Relaxed structures from a DFT study of Ru(CH3C(CH)CHC(CH2)CH3)(EtCp) adsorbed on Ru(0001)

They can include metastable forms and reference structures, such as a clean host or a free molecule. Learned potentials proposed many of the starting structures, and made any amorphous part.

A slab (C14H19Ru101), relaxed in rev-vdW-DF2 with the first 50 atoms held:
134
Lattice="13.5531 0 0 -6.7765 11.7373 0 0 0 25" pbc="T T F"
Ru 0 1.565 6
Ru 2.711 1.565 6
Ru 5.421 1.565 6
Ru 8.132 1.565 6
Ru 10.842 1.565 6
Ru -1.355 3.912 6
Ru 1.355 3.912 6
Ru 4.066 3.912 6
Ru 6.777 3.912 6
Ru 9.487 3.912 6
Ru -2.711 6.26 6
Ru 0 6.26 6
Ru 2.711 6.26 6
Ru 5.421 6.26 6
Ru 8.132 6.26 6
Ru -4.066 8.607 6
Ru -1.355 8.607 6
Ru 1.355 8.607 6
Ru 4.066 8.607 6
Ru 6.776 8.607 6
Ru -5.421 10.955 6
Ru -2.711 10.955 6
Ru 0 10.955 6
Ru 2.711 10.955 6
Ru 5.421 10.955 6
Ru 1.355 0.782 8.138
Ru 4.066 0.782 8.138
Ru 6.777 0.782 8.138
Ru 9.487 0.782 8.138
Ru 12.198 0.782 8.138
Ru 0 3.13 8.138
Ru 2.711 3.13 8.138
Ru 5.421 3.13 8.138
Ru 8.132 3.13 8.138
Ru 10.843 3.13 8.138
Ru -1.355 5.477 8.138
Ru 1.355 5.477 8.138
Ru 4.066 5.477 8.138
Ru 6.777 5.477 8.138
Ru 9.487 5.477 8.138
Ru -2.711 7.825 8.138
Ru 0 7.825 8.138
Ru 2.711 7.825 8.138
Ru 5.421 7.825 8.138
Ru 8.132 7.825 8.138
Ru -4.066 10.172 8.138
Ru -1.355 10.172 8.138
Ru 1.355 10.172 8.138
Ru 4.066 10.172 8.138
Ru 6.777 10.172 8.138
Ru 1.36 8.595 10.238
Ru -0.02 10.968 10.247
Ru -0.001 1.568 10.285
Ru 2.704 1.571 10.275
Ru 5.422 1.566 10.27
Ru 8.122 1.568 10.28
Ru 10.843 1.571 10.28
Ru -1.36 3.916 10.283
Ru 1.355 3.91 10.279
Ru 4.065 3.915 10.279
Ru 6.775 3.914 10.278
Ru 9.485 3.915 10.276
Ru -2.717 6.261 10.275
Ru -0.008 6.255 10.276
Ru 2.708 6.267 10.272
Ru 5.422 6.259 10.276
Ru 8.132 6.26 10.276
Ru -4.065 8.605 10.274
Ru -1.366 8.613 10.289
Ru 4.07 8.602 10.259
Ru 6.776 8.611 10.276
Ru -5.421 10.954 10.28
Ru -2.716 10.957 10.274
Ru 2.728 10.955 10.252
Ru 5.417 10.954 10.277
Ru 1.365 0.782 12.34
Ru 4.041 0.804 12.333
Ru 12.224 0.802 12.336
Ru -0.002 3.142 12.345
Ru 2.717 3.131 12.343
Ru 5.42 3.137 12.342
Ru 10.848 3.148 12.342
Ru 8.113 3.153 12.339
Ru 1.356 5.449 12.335
Ru -1.357 5.476 12.339
Ru 4.073 5.467 12.336
Ru 6.779 5.481 12.345
Ru 9.487 5.475 12.345
Ru -2.723 7.827 12.346
Ru 5.454 7.802 12.334
Ru 8.125 7.829 12.344
Ru -4.074 10.17 12.339
Ru 1.325 10.195 12.299
Ru 6.803 10.17 12.334
Ru 6.777 0.785 12.375
Ru 9.466 0.788 12.359
Ru -0.023 7.802 12.357
Ru 2.716 7.832 12.382
Ru -1.365 10.199 12.373
Ru 4.073 10.194 12.432
C 1.163 8.948 14.043
H 9.441 0.898 14.208
H 0.318 8.196 14.265
C 2.439 8.388 14.485
C 3.606 9.264 14.538
C 3.651 10.697 14.549
Ru 0.363 10.875 14.548
C 2.422 11.57 14.66
H 11.87 0.579 14.856
H -2.115 7.858 14.938
H 4.51 8.77 14.92
H 5.037 1.202 15.115
H -2.634 10.389 15.127
H 5.762 10.683 15.131
H 1.674 6.479 15.194
C 4.861 11.304 15.245
H 3.431 6.678 15.382
C 2.466 7.205 15.434
C 5.538 0.354 15.575
C -1.706 10.736 15.574
H 9.212 0.259 15.686
C -2.161 7.813 16.042
C 6.759 0.401 16.309
H -2.207 6.75 16.319
C -0.777 9.936 16.309
H 4.651 11.424 16.327
H -0.029 7.93 16.423
H -3.102 8.29 16.355
H 7.345 1.296 16.501
H 2.324 7.548 16.477
C -0.946 8.489 16.673
C 0.279 10.802 16.756
H 1.124 10.5 17.373
H -1.025 8.437 17.774

A slab (C14H19Ru101), relaxed in rev-vdW-DF2 with the first 50 atoms held:
134
Lattice="13.5531 0 0 -6.7765 11.7373 0 0 0 25" pbc="T T F"
Ru 0 1.565 6
Ru 2.711 1.565 6
Ru 5.421 1.565 6
Ru 8.132 1.565 6
Ru 10.842 1.565 6
Ru -1.355 3.912 6
Ru 1.355 3.912 6
Ru 4.066 3.912 6
Ru 6.777 3.912 6
Ru 9.487 3.912 6
Ru -2.711 6.26 6
Ru 0 6.26 6
Ru 2.711 6.26 6
Ru 5.421 6.26 6
Ru 8.132 6.26 6
Ru -4.066 8.607 6
Ru -1.355 8.607 6
Ru 1.355 8.607 6
Ru 4.066 8.607 6
Ru 6.776 8.607 6
Ru -5.421 10.955 6
Ru -2.711 10.955 6
Ru 0 10.955 6
Ru 2.711 10.955 6
Ru 5.421 10.955 6
Ru 1.355 0.782 8.138
Ru 4.066 0.782 8.138
Ru 6.777 0.782 8.138
Ru 9.487 0.782 8.138
Ru 12.198 0.782 8.138
Ru 0 3.13 8.138
Ru 2.711 3.13 8.138
Ru 5.421 3.13 8.138
Ru 8.132 3.13 8.138
Ru 10.843 3.13 8.138
Ru -1.355 5.477 8.138
Ru 1.355 5.477 8.138
Ru 4.066 5.477 8.138
Ru 6.777 5.477 8.138
Ru 9.487 5.477 8.138
Ru -2.711 7.825 8.138
Ru 0 7.825 8.138
Ru 2.711 7.825 8.138
Ru 5.421 7.825 8.138
Ru 8.132 7.825 8.138
Ru -4.066 10.172 8.138
Ru -1.355 10.172 8.138
Ru 1.355 10.172 8.138
Ru 4.066 10.172 8.138
Ru 6.777 10.172 8.138
Ru -1.354 3.892 10.248
Ru -2.722 6.272 10.236
Ru 0.001 1.568 10.269
Ru 2.712 1.565 10.278
Ru 5.42 1.567 10.276
Ru 8.129 1.57 10.272
Ru 10.841 1.563 10.274
Ru 1.352 3.903 10.283
Ru 4.066 3.912 10.277
Ru 6.774 3.908 10.276
Ru 9.485 3.901 10.289
Ru 0.011 6.275 10.252
Ru 2.715 6.259 10.282
Ru 5.42 6.255 10.283
Ru 8.121 6.258 10.276
Ru -4.063 8.604 10.273
Ru -1.359 8.614 10.258
Ru 1.351 8.606 10.277
Ru 4.067 8.607 10.285
Ru 6.774 8.608 10.278
Ru 5.421 10.947 10.275
Ru -5.421 10.954 10.279
Ru -2.712 10.959 10.276
Ru 0.001 10.954 10.276
Ru 2.709 10.956 10.279
Ru 1.359 0.778 12.341
Ru 4.071 0.78 12.345
Ru 6.779 0.776 12.344
Ru 9.477 0.777 12.337
Ru 12.207 0.752 12.331
Ru 2.724 3.104 12.342
Ru 5.422 3.131 12.346
Ru 8.128 3.12 12.345
Ru -1.348 5.444 12.295
Ru 4.083 5.472 12.343
Ru 6.776 5.474 12.343
Ru 2.742 7.836 12.337
Ru 5.431 7.818 12.346
Ru 8.103 7.839 12.336
Ru -4.073 10.185 12.335
Ru -1.36 10.209 12.333
Ru 1.366 10.197 12.334
Ru 4.07 10.181 12.34
Ru 6.782 10.176 12.342
Ru 0.003 3.129 12.378
Ru 10.86 3.11 12.376
Ru 1.352 5.456 12.361
Ru 9.451 5.468 12.354
Ru -2.7 7.827 12.381
Ru 0.023 7.819 12.431
C -2.512 5.936 14.03
H 1.425 5.388 14.221
H 9.968 5.582 14.251
Ru -1.25 4.277 14.544
C -2.359 7.316 14.485
C -1.018 7.89 14.541
C 0.244 7.212 14.552
C 0.383 5.711 14.672
H 2.368 7.653 14.853
H -0.996 8.92 14.921
H 10.454 1.848 15.011
H 1.288 9.049 15.126
H -0.423 1.453 15.194
H 9.155 7.59 15.189
C 1.376 7.958 15.244
H 8.894 4.191 15.432
C -3.376 7.916 15.435
H -3.354 9.016 15.398
C 11.167 2.514 15.492
C -0.976 2.292 15.61
H 0.751 5.512 15.701
C 10.839 3.725 16.181
H 1.378 7.72 16.326
C -0.425 3.358 16.378
C 9.448 4.235 16.387
H -3.153 7.608 16.475
H 0.624 3.461 16.647
C -1.495 4.249 16.739
H 9.478 5.293 16.694
H 8.614 2.355 17.117
C 8.692 3.405 17.434
H -1.413 5.144 17.353
H 7.673 3.794 17.568
H 9.203 3.429 18.408

A slab (C14H19Ru101), relaxed in rev-vdW-DF2 with the first 50 atoms held:
134
Lattice="13.5531 0 0 -6.7765 11.7373 0 0 0 25" pbc="T T F"
Ru 0 1.565 6
Ru 2.711 1.565 6
Ru 5.421 1.565 6
Ru 8.132 1.565 6
Ru 10.842 1.565 6
Ru -1.355 3.912 6
Ru 1.355 3.912 6
Ru 4.066 3.912 6
Ru 6.777 3.912 6
Ru 9.487 3.912 6
Ru -2.711 6.26 6
Ru 0 6.26 6
Ru 2.711 6.26 6
Ru 5.421 6.26 6
Ru 8.132 6.26 6
Ru -4.066 8.607 6
Ru -1.355 8.607 6
Ru 1.355 8.607 6
Ru 4.066 8.607 6
Ru 6.776 8.607 6
Ru -5.421 10.955 6
Ru -2.711 10.955 6
Ru 0 10.955 6
Ru 2.711 10.955 6
Ru 5.421 10.955 6
Ru 1.355 0.782 8.138
Ru 4.066 0.782 8.138
Ru 6.777 0.782 8.138
Ru 9.487 0.782 8.138
Ru 12.198 0.782 8.138
Ru 0 3.13 8.138
Ru 2.711 3.13 8.138
Ru 5.421 3.13 8.138
Ru 8.132 3.13 8.138
Ru 10.843 3.13 8.138
Ru -1.355 5.477 8.138
Ru 1.355 5.477 8.138
Ru 4.066 5.477 8.138
Ru 6.777 5.477 8.138
Ru 9.487 5.477 8.138
Ru -2.711 7.825 8.138
Ru 0 7.825 8.138
Ru 2.711 7.825 8.138
Ru 5.421 7.825 8.138
Ru 8.132 7.825 8.138
Ru -4.066 10.172 8.138
Ru -1.355 10.172 8.138
Ru 1.355 10.172 8.138
Ru 4.066 10.172 8.138
Ru 6.777 10.172 8.138
Ru 8.13 1.559 10.241
Ru 0.004 1.565 10.28
Ru 2.709 1.565 10.282
Ru 5.422 1.564 10.278
Ru 10.838 1.574 10.275
Ru -1.36 3.908 10.275
Ru 1.355 3.912 10.278
Ru 4.061 3.911 10.287
Ru 6.768 3.918 10.262
Ru 9.506 3.919 10.255
Ru -2.714 6.258 10.278
Ru 0 6.261 10.279
Ru 2.709 6.263 10.279
Ru 5.417 6.264 10.279
Ru 8.139 6.256 10.277
Ru -4.067 8.608 10.267
Ru -1.361 8.606 10.281
Ru 1.353 8.6 10.286
Ru 4.067 8.601 10.283
Ru 6.78 8.607 10.271
Ru -5.423 10.953 10.276
Ru -2.713 10.958 10.272
Ru -0.004 10.957 10.271
Ru 2.704 10.952 10.268
Ru 5.424 10.954 10.269
Ru 1.364 0.779 12.347
Ru 4.048 0.776 12.339
Ru 12.238 0.797 12.321
Ru -0.011 3.127 12.344
Ru 2.699 3.131 12.344
Ru 5.404 3.16 12.34
Ru -1.341 5.481 12.341
Ru 1.347 5.474 12.343
Ru 4.062 5.476 12.345
Ru 6.749 5.509 12.333
Ru -2.708 7.835 12.334
Ru -0.015 7.816 12.345
Ru 2.708 7.808 12.341
Ru 5.43 7.814 12.338
Ru 8.124 7.845 12.33
Ru 1.333 10.134 12.348
Ru 4.09 10.142 12.341
Ru -4.065 10.171 12.344
Ru -1.384 10.15 12.336
Ru 6.791 10.167 12.336
Ru 9.539 0.73 12.378
Ru 6.78 0.798 12.377
Ru 8.1 3.127 12.354
Ru 10.834 3.126 12.403
Ru 9.474 5.441 12.375
C 8.357 0.19 14.306
C 7.437 2.542 14.303
H 3.665 10.159 14.439
C 9.753 0.531 14.507
C 7.236 1.107 14.508
H 1.334 10.854 14.501
Ru 9.212 3.698 14.585
H 6.563 3.106 14.691
H 6.316 5.466 14.739
H 9.121 6.836 14.656
H 4.926 11.371 14.924
C 3.856 11.127 14.987
C 10.088 1.826 15.187
H 11.183 1.954 15.194
C 9.211 5.913 15.231
H 5.219 1.226 15.302
H -0.867 11.321 15.316
H -2.108 5.648 15.353
C 6.146 0.651 15.455
C 10.452 5.331 15.664
H 6.89 7.72 15.653
C 6.677 5.554 15.792
C 8.131 5.21 15.868
H 3.63 10.875 16.044
H 9.755 1.727 16.242
H 5.292 7.176 16.202
C 6.371 6.975 16.275
H 6.093 4.817 16.366
H 6.472 0.793 16.503
C 10.15 4.292 16.575
C 8.728 4.201 16.702
H 10.879 3.652 17.063
H 8.18 3.509 17.339
H 6.685 7.118 17.32

A slab (C14H19Ru101), relaxed in rev-vdW-DF2 with the first 50 atoms held:
134
Lattice="13.5531 0 0 -6.7765 11.7373 0 0 0 25" pbc="T T F"
Ru 0 1.565 6
Ru 2.711 1.565 6
Ru 5.421 1.565 6
Ru 8.132 1.565 6
Ru 10.842 1.565 6
Ru -1.355 3.912 6
Ru 1.355 3.912 6
Ru 4.066 3.912 6
Ru 6.777 3.912 6
Ru 9.487 3.912 6
Ru -2.711 6.26 6
Ru 0 6.26 6
Ru 2.711 6.26 6
Ru 5.421 6.26 6
Ru 8.132 6.26 6
Ru -4.066 8.607 6
Ru -1.355 8.607 6
Ru 1.355 8.607 6
Ru 4.066 8.607 6
Ru 6.776 8.607 6
Ru -5.421 10.955 6
Ru -2.711 10.955 6
Ru 0 10.955 6
Ru 2.711 10.955 6
Ru 5.421 10.955 6
Ru 1.355 0.782 8.138
Ru 4.066 0.782 8.138
Ru 6.777 0.782 8.138
Ru 9.487 0.782 8.138
Ru 12.198 0.782 8.138
Ru 0 3.13 8.138
Ru 2.711 3.13 8.138
Ru 5.421 3.13 8.138
Ru 8.132 3.13 8.138
Ru 10.843 3.13 8.138
Ru -1.355 5.477 8.138
Ru 1.355 5.477 8.138
Ru 4.066 5.477 8.138
Ru 6.777 5.477 8.138
Ru 9.487 5.477 8.138
Ru -2.711 7.825 8.138
Ru 0 7.825 8.138
Ru 2.711 7.825 8.138
Ru 5.421 7.825 8.138
Ru 8.132 7.825 8.138
Ru -4.066 10.172 8.138
Ru -1.355 10.172 8.138
Ru 1.355 10.172 8.138
Ru 4.066 10.172 8.138
Ru 6.777 10.172 8.138
Ru -2.709 6.249 10.232
Ru 0.001 1.569 10.279
Ru 2.713 1.567 10.276
Ru 5.42 1.563 10.272
Ru 8.129 1.568 10.283
Ru 10.843 1.568 10.286
Ru -1.352 3.914 10.277
Ru 1.356 3.911 10.269
Ru 4.069 3.913 10.271
Ru 6.774 3.915 10.269
Ru 9.486 3.904 10.265
Ru 0.003 6.272 10.251
Ru 2.711 6.259 10.271
Ru 5.422 6.259 10.271
Ru 8.122 6.266 10.256
Ru -4.068 8.595 10.284
Ru -1.36 8.599 10.267
Ru 1.346 8.612 10.281
Ru 4.067 8.607 10.278
Ru 6.769 8.618 10.272
Ru -5.429 10.964 10.282
Ru -2.713 10.96 10.271
Ru 0.007 10.961 10.259
Ru 2.711 10.959 10.292
Ru 5.421 10.956 10.278
Ru 1.346 0.804 12.342
Ru 4.067 0.826 12.335
Ru 6.786 0.8 12.34
Ru 9.484 0.792 12.347
Ru 12.195 0.788 12.345
Ru 0.018 3.115 12.335
Ru 2.716 3.132 12.339
Ru 5.424 3.126 12.34
Ru 8.121 3.133 12.336
Ru 1.389 5.443 12.318
Ru 9.469 5.444 12.335
Ru 4.07 5.477 12.335
Ru 6.77 5.476 12.338
Ru 2.757 7.827 12.331
Ru 5.422 7.819 12.339
Ru 8.06 7.825 12.342
Ru 1.388 10.198 12.34
Ru 4.067 10.171 12.343
Ru 6.776 10.182 12.339
Ru 10.858 3.149 12.356
Ru -1.375 5.496 12.381
Ru 0.08 7.801 12.444
Ru -4.106 10.188 12.365
Ru -1.373 10.194 12.38
Ru -2.746 7.861 12.464
H -3.982 6.926 13.601
C -2.652 9.264 13.913
C -0.715 6.338 14.305
H -3.592 9.727 14.36
Ru -2.755 5.904 14.543
C -0.217 8.926 14.476
C 0.1 7.517 14.598
C -1.458 9.696 14.553
H -0.137 5.463 14.663
H 0.631 9.541 14.824
H 7.302 5.692 14.974
H 1.823 6.268 15.103
H 2.162 8.017 15.125
H 7.916 8.161 15.084
C 1.398 7.253 15.35
H -2.329 11.495 15.392
H 9.162 3.634 15.472
H -0.555 11.409 15.522
C -1.482 10.816 15.569
H 6.309 7.829 15.747
C 9.697 4.501 15.853
C 7.682 6.155 15.91
C 7.382 7.648 15.905
C 9.128 5.8 16.074
H -1.78 3.692 16.209
C -2.474 4.529 16.245
H 1.21 7.284 16.44
C -3.373 6.643 16.581
H -1.567 10.402 16.59
H 7.12 5.664 16.725
C -2.192 5.855 16.706
H -3.468 7.694 16.841
H 7.674 8.129 16.852
H -1.228 6.214 17.06

A slab (C14H19Ru101), relaxed in rev-vdW-DF2 with the first 50 atoms held:
134
Lattice="13.5531 0 0 -6.7765 11.7373 0 0 0 25" pbc="T T F"
Ru 0 1.565 6
Ru 2.711 1.565 6
Ru 5.421 1.565 6
Ru 8.132 1.565 6
Ru 10.842 1.565 6
Ru -1.355 3.912 6
Ru 1.355 3.912 6
Ru 4.066 3.912 6
Ru 6.777 3.912 6
Ru 9.487 3.912 6
Ru -2.711 6.26 6
Ru 0 6.26 6
Ru 2.711 6.26 6
Ru 5.421 6.26 6
Ru 8.132 6.26 6
Ru -4.066 8.607 6
Ru -1.355 8.607 6
Ru 1.355 8.607 6
Ru 4.066 8.607 6
Ru 6.776 8.607 6
Ru -5.421 10.955 6
Ru -2.711 10.955 6
Ru 0 10.955 6
Ru 2.711 10.955 6
Ru 5.421 10.955 6
Ru 1.355 0.782 8.138
Ru 4.066 0.782 8.138
Ru 6.777 0.782 8.138
Ru 9.487 0.782 8.138
Ru 12.198 0.782 8.138
Ru 0 3.13 8.138
Ru 2.711 3.13 8.138
Ru 5.421 3.13 8.138
Ru 8.132 3.13 8.138
Ru 10.843 3.13 8.138
Ru -1.355 5.477 8.138
Ru 1.355 5.477 8.138
Ru 4.066 5.477 8.138
Ru 6.777 5.477 8.138
Ru 9.487 5.477 8.138
Ru -2.711 7.825 8.138
Ru 0 7.825 8.138
Ru 2.711 7.825 8.138
Ru 5.421 7.825 8.138
Ru 8.132 7.825 8.138
Ru -4.066 10.172 8.138
Ru -1.355 10.172 8.138
Ru 1.355 10.172 8.138
Ru 4.066 10.172 8.138
Ru 6.777 10.172 8.138
Ru 1.36 8.603 10.228
Ru -2.716 10.96 10.248
Ru 0.001 1.568 10.274
Ru 2.71 1.57 10.276
Ru 5.413 1.569 10.284
Ru 8.136 1.561 10.284
Ru 10.833 1.563 10.274
Ru -1.354 3.914 10.278
Ru 1.358 3.912 10.279
Ru 4.068 3.918 10.275
Ru 6.778 3.914 10.278
Ru 9.488 3.914 10.274
Ru -2.712 6.255 10.275
Ru 0 6.264 10.269
Ru 2.714 6.261 10.281
Ru 5.425 6.256 10.272
Ru 8.129 6.256 10.276
Ru -4.067 8.607 10.285
Ru -1.348 8.606 10.258
Ru 4.07 8.605 10.29
Ru 6.775 8.602 10.265
Ru -5.425 10.952 10.274
Ru -0.011 10.961 10.263
Ru 2.719 10.963 10.268
Ru 5.43 10.955 10.264
Ru 1.315 0.799 12.329
Ru 6.804 0.817 12.338
Ru 12.216 0.798 12.328
Ru 0.002 3.131 12.341
Ru 2.718 3.136 12.34
Ru 5.426 3.134 12.341
Ru 8.142 3.127 12.342
Ru 10.846 3.131 12.339
Ru 1.353 5.448 12.333
Ru -1.36 5.457 12.334
Ru 4.072 5.477 12.342
Ru 6.779 5.471 12.344
Ru 9.486 5.481 12.344
Ru -2.727 7.774 12.342
Ru 5.437 7.819 12.344
Ru 8.13 7.817 12.337
Ru 6.777 10.161 12.33
Ru 4.049 0.821 12.365
Ru 9.483 0.798 12.394
Ru 0.009 7.82 12.383
Ru 2.732 7.795 12.366
Ru -4.106 10.163 12.37
Ru -1.353 10.217 12.437
Ru 1.347 10.201 12.362
Ru 4.153 10.15 12.366
C 1.364 8.889 14.034
C -2.761 10.884 14.082
H 2.209 8.151 14.291
H -3.675 10.236 14.336
H 3.814 0.19 14.446
C -1.184 8.968 14.375
Ru 2.647 10.683 14.436
C 0.115 8.291 14.521
H -2.05 8.286 14.556
C -1.466 10.379 14.554
H 5.561 10.731 15.085
H 6.049 0.579 15.166
H 4.578 8.008 15.24
H 10.98 1.318 15.35
H 1.031 6.473 15.277
H -0.743 6.511 15.414
C 0.168 7.126 15.483
C 4.584 10.849 15.55
H 0.371 10.96 15.507
C -0.681 11.259 15.479
C 10.649 0.341 15.695
C 3.8 9.788 16.12
C 4.214 8.355 16.226
C 9.416 0.059 16.366
H 0.248 7.491 16.525
H 3.336 7.735 16.472
H -1.107 11.181 16.498
H 8.649 0.79 16.609
C 2.598 10.393 16.633
H 6.215 8.723 17.011
H 1.792 9.858 17.133
H 5.601 7.083 17.318
C 5.317 8.144 17.271
H 4.986 8.46 18.272

A slab (C14H19Ru101), relaxed in rev-vdW-DF2 with the first 50 atoms held:
134
Lattice="13.5531 0 0 -6.7765 11.7373 0 0 0 25" pbc="T T F"
Ru 0 1.565 6
Ru 2.711 1.565 6
Ru 5.421 1.565 6
Ru 8.132 1.565 6
Ru 10.842 1.565 6
Ru -1.355 3.912 6
Ru 1.355 3.912 6
Ru 4.066 3.912 6
Ru 6.777 3.912 6
Ru 9.487 3.912 6
Ru -2.711 6.26 6
Ru 0 6.26 6
Ru 2.711 6.26 6
Ru 5.421 6.26 6
Ru 8.132 6.26 6
Ru -4.066 8.607 6
Ru -1.355 8.607 6
Ru 1.355 8.607 6
Ru 4.066 8.607 6
Ru 6.776 8.607 6
Ru -5.421 10.955 6
Ru -2.711 10.955 6
Ru 0 10.955 6
Ru 2.711 10.955 6
Ru 5.421 10.955 6
Ru 1.355 0.782 8.138
Ru 4.066 0.782 8.138
Ru 6.777 0.782 8.138
Ru 9.487 0.782 8.138
Ru 12.198 0.782 8.138
Ru 0 3.13 8.138
Ru 2.711 3.13 8.138
Ru 5.421 3.13 8.138
Ru 8.132 3.13 8.138
Ru 10.843 3.13 8.138
Ru -1.355 5.477 8.138
Ru 1.355 5.477 8.138
Ru 4.066 5.477 8.138
Ru 6.777 5.477 8.138
Ru 9.487 5.477 8.138
Ru -2.711 7.825 8.138
Ru 0 7.825 8.138
Ru 2.711 7.825 8.138
Ru 5.421 7.825 8.138
Ru 8.132 7.825 8.138
Ru -4.066 10.172 8.138
Ru -1.355 10.172 8.138
Ru 1.355 10.172 8.138
Ru 4.066 10.172 8.138
Ru 6.777 10.172 8.138
Ru 1.35 8.591 10.246
Ru -0.011 10.961 10.25
Ru 0.002 1.568 10.27
Ru 2.712 1.564 10.291
Ru 5.418 1.569 10.289
Ru 8.133 1.562 10.272
Ru 10.843 1.574 10.276
Ru -1.355 3.911 10.273
Ru 1.354 3.913 10.282
Ru 4.068 3.913 10.277
Ru 6.778 3.913 10.281
Ru 9.49 3.912 10.28
Ru -2.711 6.261 10.27
Ru 0.001 6.271 10.28
Ru 2.71 6.26 10.265
Ru 5.423 6.261 10.275
Ru 8.133 6.266 10.279
Ru -4.067 8.606 10.274
Ru -1.349 8.603 10.276
Ru 4.056 8.597 10.275
Ru 6.783 8.601 10.277
Ru -5.421 10.95 10.277
Ru -2.715 10.956 10.28
Ru 2.729 10.959 10.252
Ru 5.418 10.95 10.268
Ru 1.384 0.785 12.35
Ru 4.069 0.784 12.346
Ru 6.747 0.775 12.338
Ru 2.716 3.141 12.345
Ru 5.416 3.142 12.348
Ru 8.129 3.147 12.336
Ru 0.007 3.173 12.335
Ru 10.839 3.182 12.339
Ru -1.35 5.482 12.34
Ru 1.356 5.463 12.341
Ru 4.065 5.487 12.341
Ru 6.785 5.473 12.345
Ru 9.489 5.479 12.344
Ru -2.705 7.82 12.342
Ru 5.421 7.802 12.335
Ru 8.139 7.827 12.344
Ru 4.057 10.118 12.338
Ru -4.04 10.16 12.341
Ru -1.388 10.17 12.338
Ru 1.322 10.224 12.34
Ru 9.475 0.782 12.402
Ru 12.233 0.81 12.418
Ru -0.019 7.831 12.384
Ru 2.75 7.807 12.384
Ru 6.792 10.155 12.361
C 6.436 11.628 14.214
H 4.07 10.507 14.265
C 1.494 11.04 14.281
C 3.94 11.643 14.266
Ru 1.477 8.887 14.429
H 6.412 10.501 14.354
C 11.975 0.599 14.547
C 9.344 0.271 14.571
H 0.567 0.308 14.681
H 0.544 11.413 14.71
H 5.024 8.381 15.039
H 11.431 2.631 15.145
H 3.803 6.188 15.128
H 1.077 6.02 15.215
H 9.475 2.344 15.285
C 12.101 1.812 15.439
H -0.426 2.203 15.385
C 8.99 1.392 15.529
H 7.905 1.569 15.502
C 1.212 7.01 15.648
H -0.899 7.784 15.774
C 0.163 7.941 15.947
C 3.788 6.876 15.995
H 5.938 7.171 15.963
C 2.47 7.588 16.016
C 5.019 7.773 15.962
H 11.884 1.547 16.49
C 2.186 8.895 16.54
C 0.767 9.099 16.523
H 9.269 1.12 16.564
H 5.059 8.457 16.824
H 3.825 6.229 16.892
H 2.925 9.608 16.899
H 0.244 9.995 16.851
